Relaxed point defects in AlZr2Ag2 (I4/mmm)

Each is one defect in a periodic cell, named by the atoms that it adds and removes. Nearby atoms may have rearranged, and its site needn't be the most stable one. Unless it was free, the lattice is the bulk crystal's, which may come from another functional.

One Zr vacancy (Ag20Al10Zr19), relaxed in r2SCAN:
49
Lattice="-9.1248 3.0416 0 -3.0416 -9.1248 0 7.604 4.5624 10.2604" pbc="T T T"
Al -9.15 -6.103 0.013
Al -6.057 -6.102 0.015
Al -9.143 -3.024 0.013
Al -6.058 -3.018 0.018
Zr -1.494 -7.601 1.99
Zr -7.6 -4.566 2.028
Zr -4.579 -4.566 1.996
Zr -1.535 -4.546 2.005
Zr -7.603 -1.545 1.997
Zr -4.548 -1.502 2.017
Zr -1.524 -1.518 1.974
Zr -7.627 1.504 2.011
Zr -4.569 1.544 1.982
Zr -1.501 1.508 2.012
Ag -3.033 -6.074 4.161
Ag 0.005 -6.072 4.183
Ag -0.012 -3.053 4.164
Ag -6.079 -3.041 4.209
Ag -3.047 -3.047 4.181
Ag -6.074 -0.005 4.18
Ag -3.049 0.009 4.165
Ag 0.001 -0.004 4.155
Ag -6.075 3.028 4.166
Ag -3.047 3.04 4.184
Ag -1.522 -4.561 6.127
Ag 1.509 -4.532 6.115
Ag -4.534 -1.508 6.116
Ag -1.497 -1.5 6.07
Ag 1.497 -1.5 6.072
Ag -4.564 1.523 6.126
Ag -1.496 1.498 6.07
Ag 1.498 1.503 6.066
Ag -1.509 4.533 6.115
Ag -4.591 4.552 6.112
Zr 0 -2.898 8.236
Zr -2.9 -0.002 8.23
Zr 2.897 0.005 8.231
Zr 0.002 2.895 8.23
Zr -3.042 6.082 8.237
Zr -3.019 -3.051 8.258
Zr 3.05 -3.017 8.256
Zr -3.05 3.017 8.261
Zr 3.02 3.052 8.259
Al -4.533 -1.5 10.236
Al 4.56 -1.52 10.244
Al 4.53 1.503 10.237
Al -1.498 4.531 10.236
Al 1.516 4.558 10.247
Al 4.542 4.591 10.237
